Relaxed structures from a DFT study of these cases:
- an O vacancy with added 2 H near the interface of amorphous HfO2 on amorphous InGa3Zn2O8
- an O vacancy near the interface of amorphous HfO2 on amorphous InGa3Zn2O8

They can include metastable forms and reference structures, such as a clean host or a free molecule. Learned potentials proposed many of the starting structures, and made any amorphous part.

A periodic cell (Ga30Hf40In10O160Zn20), relaxed in r2SCAN:
260
Lattice="11 0 0 0 11 0 0 0 25.96" pbc="T T T"
Ga 0.873 4.894 0.193
O 0.621 1.415 0.478
Ga 1.839 9.351 0.569
O 4.399 10.937 0.661
O 4.553 5.718 0.755
O 0.576 8.036 0.824
O 3.476 8.438 0.916
Zn 4.845 1.846 0.954
O 10.281 5.838 0.98
In 9.702 2.431 1.068
O 7.695 9.947 1.338
O 1.853 5.585 1.664
O 7.228 5.834 1.723
Zn 7.299 0.83 1.76
Zn 7.132 7.943 1.79
In 9.787 9.829 1.859
O 1.027 10.365 1.934
O 3.211 1.963 2.1
Zn 5.743 4.55 2.061
Ga 4.561 9.762 2.114
Ga 1.425 1.313 2.188
O 6.238 2.602 2.16
Zn 2.703 3.841 2.33
Ga 0.495 6.803 2.303
O 9.094 7.79 2.349
In 3.488 6.798 2.444
O 9.353 0.871 2.5
O 0.83 3.146 2.58
O 8.905 3.669 2.551
Ga 8.938 5.541 2.561
O 5.313 8.084 2.828
O 5.801 0.052 3.035
O 1.69 7.869 3.227
O 4.153 4.769 3.308
O 3.351 10.175 3.45
O 10.62 5.775 3.59
Zn 4.092 1.026 3.684
Zn 7.558 2.859 3.661
Ga 1.494 9.701 3.718
O 10.301 9.653 4.026
O 1.166 0.747 4.064
Ga 0.358 4.145 4.085
O 8.184 6.035 4.294
In 10.068 0.8 4.546
In 9.087 7.927 4.509
Ga 6.736 10.63 4.542
O 3.652 6.914 4.685
Ga 5.524 7.834 4.696
O 7.138 8.866 4.724
O 8.001 0.961 5
O 10.314 2.95 5.055
O 6.608 3.585 5.117
Ga 3.63 5.037 5.102
O 3.647 2.069 5.179
O 1.806 4.682 5.158
Ga 7.287 5.186 5.623
O 1.667 9.404 5.585
O 5.897 6.369 5.736
Ga 2.79 8.024 5.881
O 5.812 0.218 6.022
In 1.933 1.213 6.001
Zn 5.077 2.834 6.177
O 4.568 8.684 6.282
O 9.809 7.814 6.451
O 10.805 0.311 6.583
Zn 0.037 9.281 6.654
Ga 7.416 1.051 6.843
O 4.046 4.477 6.845
Ga 10.422 3.248 6.867
Zn 1.63 5.162 7.153
Ga 4.693 10.317 7.178
O 1.149 2.67 7.287
O 10.712 4.993 7.295
O 8.084 5.18 7.308
O 2.068 7.146 7.299
O 3.018 0.086 7.42
Zn 5.562 7.223 7.409
O 9.065 2.23 7.627
O 6.292 2.307 7.601
Ga 9.517 6.393 7.579
O 8.262 10.655 7.799
Ga 9.884 0.478 8.256
O 7.136 7.674 8.383
In 7.673 3.586 8.709
O 0.322 9.766 8.654
O 5.736 10.441 8.672
Ga 4.197 4.564 8.802
O 4.461 6.569 8.858
Ga 2.118 10.339 8.877
Ga 7.355 9.399 8.97
Zn 1.748 2.482 9.056
Ga 2.71 7.234 9.062
O 3.78 2.746 9.235
O 2.321 5.234 9.191
O 3.428 9.101 9.24
Zn 5.44 1.437 9.268
O 10.023 6.934 9.279
O 5.98 4.601 9.574
Ga 10.687 8.594 10.048
O 1.912 0.714 10.056
O 9.851 0.879 10.058
O 7.141 2.006 10.091
In 6.235 6.658 10.173
O 8.862 9.278 10.239
O 1.446 7.71 10.338
O 0.735 3.177 10.541
O 8.766 4.195 10.506
Ga 4.59 9.78 10.639
Ga 9.413 5.919 10.725
O 6.213 8.85 10.676
O 4.772 0.582 10.914
Ga 1.542 4.786 10.885
Ga 8.283 0.925 11.068
Zn 0.4 0.358 11.222
In 3.327 1.986 11.306
O 7.989 6.85 11.33
Zn 7.078 3.47 11.538
O 3.165 4.12 11.58
O 0.001 5.589 11.619
O 4.911 6.708 11.827
Ga 7.821 8.798 11.785
O 0.309 9.436 11.793
In 10.148 3.197 12.083
Ga 1.885 8.309 12.104
O 3.53 9.256 12.128
O 7.596 10.673 12.219
O 8.219 2.141 12.525
Ga 4.335 5.135 12.497
O 10.856 1.311 12.738
O 5.842 4.088 12.767
O 2.124 6.637 12.918
O 2.714 1.088 13.038
Zn 5.61 7.766 13.238
O 1.015 3.803 13.347
O 7.392 8.284 13.501
O 10.313 7.646 13.631
O 9.491 4.516 13.654
Zn 10.506 9.619 13.737
Hf 0.21 5.769 13.771
Zn 3.277 10.337 13.751
Hf 7.323 0.728 14.056
Hf 1.248 1.997 14.106
O 1.975 8.784 14.315
O 5.565 1.966 14.431
O 4.249 5.359 14.377
Zn 8.682 7.309 14.596
O 8.888 10.562 14.684
Hf 3.099 7.077 14.79
Hf 5.67 3.976 14.862
O 4.852 8.123 14.937
O 0.49 10.943 15.103
O 1.627 5.75 15.302
O 6.062 10.666 15.324
O 8.176 2.052 15.361
O 10.684 2.412 15.372
O 7.227 4.968 15.547
O 2.615 2.394 15.61
Hf 9.247 3.946 15.658
O 10.117 5.849 15.66
O 3.298 10.692 15.662
Hf 9.749 0.798 16.043
Hf 4.615 1.173 16.088
O 7.862 7.702 16.306
Hf 1.512 9.586 16.267
Hf 6.158 8.925 16.469
O 5.01 3.359 16.643
O 2.64 7.72 16.702
O 10.973 8.094 16.722
Hf 0.693 6.187 17.034
O 0.136 4.031 17.094
Hf 1.964 3.071 17.352
O 5.436 7.197 17.459
O 10.31 10.392 17.494
O 5.953 1.136 17.628
O 8.606 4.377 17.553
Hf 7.071 5.826 17.573
Hf 9.218 8.533 17.768
O 7.613 9.812 17.788
O 9.459 1.817 17.879
O 3.5 1.853 18.035
O 2.296 4.955 18.049
O 2.262 10.059 18.019
O 5.072 9.642 18.099
Hf 3.705 8.098 18.471
O 1.003 1.743 18.571
Hf 5.355 2.851 18.7
O 8.304 6.918 18.728
Hf 10.063 3.636 18.831
O 6.103 4.732 18.881
O 10.796 5.79 18.898
O 1.695 7.58 19.111
Hf 10.149 0.457 19.228
Hf 6.469 10.944 19.234
Hf 2.728 0.48 19.403
O 10.172 8.486 19.571
O 3.887 6.485 19.733
O 6.982 2.109 19.776
Hf 1.786 5.68 19.936
O 4.7 0.929 20.067
O 8.431 10.791 20.119
O 8.842 4.538 20.168
O 3.311 9.451 20.191
O 0.76 3.914 20.291
O 0.815 10.836 20.268
O 4.369 3.484 20.409
Hf 9.5 6.484 20.436
O 9.864 2.116 20.481
Hf 0.992 8.814 20.587
O 6.203 9.759 20.992
O 2.412 1.7 21.16
Hf 4.702 5.349 21.229
Hf 7.711 3.228 21.263
O 0.413 6.807 21.323
O 8.112 7.684 21.334
Hf 0.582 2.337 21.543
O 6.659 4.916 21.811
O 2.658 5.583 21.776
Hf 8.156 9.632 21.818
Hf 4.423 9.07 21.899
Hf 4.295 2.018 21.956
O 10.311 9.479 21.982
O 5.327 7.187 22.074
O 2.315 8.447 22.218
O 9.139 5.638 22.423
O 6.294 2.158 22.503
O 4.242 10.989 22.554
O 4.263 3.972 22.902
Hf 7.268 6.653 22.912
O 8.751 2.81 22.972
Hf 1.649 6.776 23.106
O 0.519 3.495 23.165
O 0.453 0.955 23.274
O 7.274 8.673 23.512
O 8.689 10.775 23.516
Hf 10.681 10.173 23.777
Hf 9.667 4.401 23.904
O 0.349 8.222 24.016
O 3.199 1.752 24.101
O 4.308 8.937 24.058
Hf 7.161 2.174 24.396
O 3.141 6.336 24.419
O 0.329 5.81 24.533
O 5.83 5.913 24.463
Hf 3.95 10.886 24.579
O 6.105 0.307 24.668
Hf 1.294 2.187 24.707
O 8.542 6.486 24.694
Hf 4.171 4.448 24.791
O 1.938 10.349 25.006
O 8.069 3.889 25.11
Hf 7.509 9.942 25.161
Hf 4.676 7.438 25.349
O 5.475 2.992 25.401
Hf 10.196 7.372 25.424
O 9.61 9.414 25.541
O 10.699 3.52 25.56
O 2.36 3.833 25.574
Zn 7.236 5.47 25.815
O 8.227 1.244 25.909
O 6.355 8.324 25.955
